Relaxed structures: I-42m Cu2CdSnTe4(001) on Fm-3m MgSe(100)

2 cells of Cu2CdSnTe4(001) on 5 of MgSe(100), with [110] along [01-3]; the film is strained by −1.9% and −1.9% in the plane and +2.6% along its normal. The learned potential PET-MAD placed the film on the substrate, for up to three pairs of terminations. DFT then relaxed up to 6 Å on each side of the interface, with the rest of the substrate held and the rest of the film rigid, and the same atoms of each slab alone.

The interface (8 Cd, 16 Cu, 35 Mg, 35 Se, 8 Sn and 32 Te atoms), relaxed in r2SCAN+rVV10:
134
Lattice="3.8544 7.7089 0 -7.7089 3.8544 0 0 0 56" pbc="T T F"
Se -1.921 1.92 6.89
Se -5.775 5.774 6.89
Se -1.921 5.774 6.89
Se 1.933 5.774 6.89
Se -1.921 9.629 6.89
Mg -3.849 3.851 7.103
Mg 0.005 3.851 7.103
Mg -3.849 7.705 7.103
Mg 0.005 7.705 7.103
Mg -3.849 11.56 7.103
Mg -1.926 1.928 9.627
Mg -5.781 5.783 9.627
Mg -1.926 5.783 9.627
Mg 1.928 5.783 9.627
Mg -1.926 9.637 9.627
Se -3.856 3.852 9.733
Se -0.002 3.852 9.733
Se -3.856 7.706 9.733
Se -0.002 7.706 9.733
Se 3.853 7.706 9.733
Mg 0 0 12.421
Se -1.927 1.927 12.421
Mg -3.854 3.854 12.421
Mg 0 3.854 12.421
Se -5.782 5.782 12.421
Se -1.927 5.782 12.421
Se 1.927 5.782 12.421
Mg -3.854 7.709 12.421
Mg 0 7.709 12.421
Se -1.927 9.636 12.421
Se 0 0 15.147
Mg -1.927 1.927 15.147
Se -3.854 3.854 15.147
Se 0 3.854 15.147
Mg -5.782 5.782 15.147
Mg -1.927 5.782 15.147
Mg 1.927 5.782 15.147
Se -3.854 7.709 15.147
Se 0 7.709 15.147
Mg -1.927 9.636 15.147
Mg 0 0 17.872
Se -1.927 1.927 17.872
Mg -3.854 3.854 17.872
Mg 0 3.854 17.872
Se -5.782 5.782 17.872
Se -1.927 5.782 17.872
Se 1.927 5.782 17.872
Mg -3.854 7.709 17.872
Mg 0 7.709 17.872
Se -1.927 9.636 17.872
Se -0.001 7.711 20.546
Se -0.006 3.841 20.601
Se -3.851 3.875 20.601
Mg 1.914 5.746 20.6
Se -3.836 7.725 20.588
Se 3.833 7.698 20.586
Mg -1.916 9.677 20.6
Mg -1.942 1.935 20.651
Mg -5.783 5.786 20.658
Mg -1.916 5.78 20.652
Mg -0.03 0.055 23.24
Mg -3.829 7.664 23.247
Mg -0.001 7.712 23.156
Mg -0.045 3.803 23.323
Mg -3.816 3.916 23.323
Se -1.994 1.889 23.362
Se 1.951 5.742 23.351
Se -5.786 5.787 23.369
Se -1.866 5.828 23.366
Se -1.951 9.684 23.35
Cu 1.203 5.286 25.655
Cu -1.245 10.172 25.661
Te 0.081 3.2 26.43
Te -3.972 4.548 26.428
Te 2.229 7.304 26.745
Te -2.305 8.169 26.747
Cd -5.803 5.798 28.202
Sn -1.95 3.87 28.268
Cd -0.038 7.733 28.371
Sn -3.896 9.661 28.451
Te -2.898 1.986 30.118
Te -6.734 3.919 30.12
Te -1.017 5.763 30.116
Te -4.891 7.685 30.123
Cu -0.993 0.983 31.487
Cu -4.848 2.912 31.482
Cu 0.933 4.839 31.482
Cu -2.92 6.765 31.487
Te -0.023 2.913 32.863
Te -3.905 4.845 32.863
Te 1.877 6.773 32.863
Te -1.95 8.695 32.863
Cd -1.965 3.877 34.653
Sn -5.821 5.803 34.654
Sn -0.039 7.73 34.654
Cd -3.892 9.659 34.653
Te -2.927 1.933 36.444
Te -6.771 3.883 36.445
Te -0.989 5.811 36.445
Te -4.854 7.715 36.444
Cu -0.994 0.984 37.821
Cu -4.847 2.91 37.826
Cu 0.935 4.838 37.826
Cu -2.921 6.766 37.821
Te -0.05 2.918 39.202
Te -3.877 4.84 39.202
Te 1.905 6.768 39.202
Te -1.978 8.7 39.202
Sn -1.966 3.876 40.993
Cd -5.819 5.804 40.992
Cd -0.038 7.731 40.992
Sn -3.893 9.657 40.993
Te -2.917 1.956 42.784
Te -6.781 3.86 42.783
Te -1 5.787 42.783
Te -4.844 7.738 42.784
Cu -0.993 0.983 44.165
Cu -4.848 2.912 44.16
Cu 0.933 4.839 44.16
Cu -2.92 6.765 44.165
Te -0.039 2.908 45.533
Te -3.878 4.845 45.533
Te 1.903 6.772 45.533
Te -1.966 8.69 45.533
Sn -5.817 5.793 47.296
Sn -0.035 7.72 47.296
Cd -1.96 3.874 47.383
Cd -3.888 9.656 47.383
Cu -0.988 0.969 49.105
Te -3.176 1.99 49.109
Te -6.505 3.813 49.114
Te -0.724 5.74 49.114
Cu -2.915 6.751 49.105
Te -5.104 7.771 49.109

The strained slab of I-42m Cu2CdSnTe4(001) alone (8 Cd, 16 Cu, 8 Sn and 32 Te atoms), relaxed in r2SCAN+rVV10:
64
Lattice="3.8544 7.7089 0 -7.7089 3.8544 0 0 0 35.84" pbc="T T F"
Te -0.19 2.732 6.625
Cu -4.853 2.94 6.64
Cu 0.928 4.864 6.638
Te -3.712 5.058 6.627
Te 2.068 6.983 6.627
Te -2.116 8.516 6.626
Cd -5.814 5.799 8.371
Cd -0.033 7.727 8.371
Sn -1.961 3.877 8.455
Sn -3.889 9.658 8.455
Te -2.938 1.943 10.216
Te -6.768 3.882 10.217
Te -0.986 5.809 10.217
Te -4.865 7.724 10.216
Cu -0.997 0.984 11.585
Cu -4.852 2.913 11.58
Cu 0.929 4.84 11.58
Cu -2.924 6.766 11.585
Te -0.027 2.914 12.96
Te -3.909 4.846 12.961
Te 1.873 6.774 12.961
Te -1.954 8.696 12.96
Cd -1.969 3.878 14.751
Sn -5.825 5.804 14.752
Sn -0.043 7.731 14.752
Cd -3.896 9.66 14.751
Te -2.931 1.934 16.541
Te -6.775 3.885 16.543
Te -0.993 5.812 16.543
Te -4.858 7.716 16.541
Cu -0.998 0.985 17.918
Cu -4.851 2.911 17.924
Cu 0.93 4.839 17.924
Cu -2.925 6.767 17.918
Te -0.055 2.919 19.3
Te -3.881 4.841 19.299
Te 1.9 6.769 19.299
Te -1.982 8.701 19.3
Sn -1.97 3.877 21.091
Cd -5.824 5.805 21.09
Cd -0.042 7.732 21.09
Sn -3.898 9.659 21.091
Te -2.921 1.957 22.882
Te -6.786 3.861 22.88
Te -1.004 5.789 22.88
Te -4.848 7.739 22.882
Cu -0.997 0.984 24.263
Cu -4.852 2.913 24.257
Cu 0.929 4.84 24.257
Cu -2.924 6.766 24.263
Te -0.043 2.909 25.631
Te -3.882 4.846 25.631
Te 1.899 6.773 25.631
Te -1.97 8.691 25.631
Sn -5.821 5.794 27.393
Sn -0.04 7.721 27.393
Cd -1.965 3.875 27.481
Cd -3.892 9.657 27.481
Cu -0.992 0.97 29.202
Te -3.18 1.991 29.207
Te -6.51 3.814 29.211
Te -0.728 5.741 29.211
Cu -2.92 6.752 29.202
Te -5.108 7.772 29.207
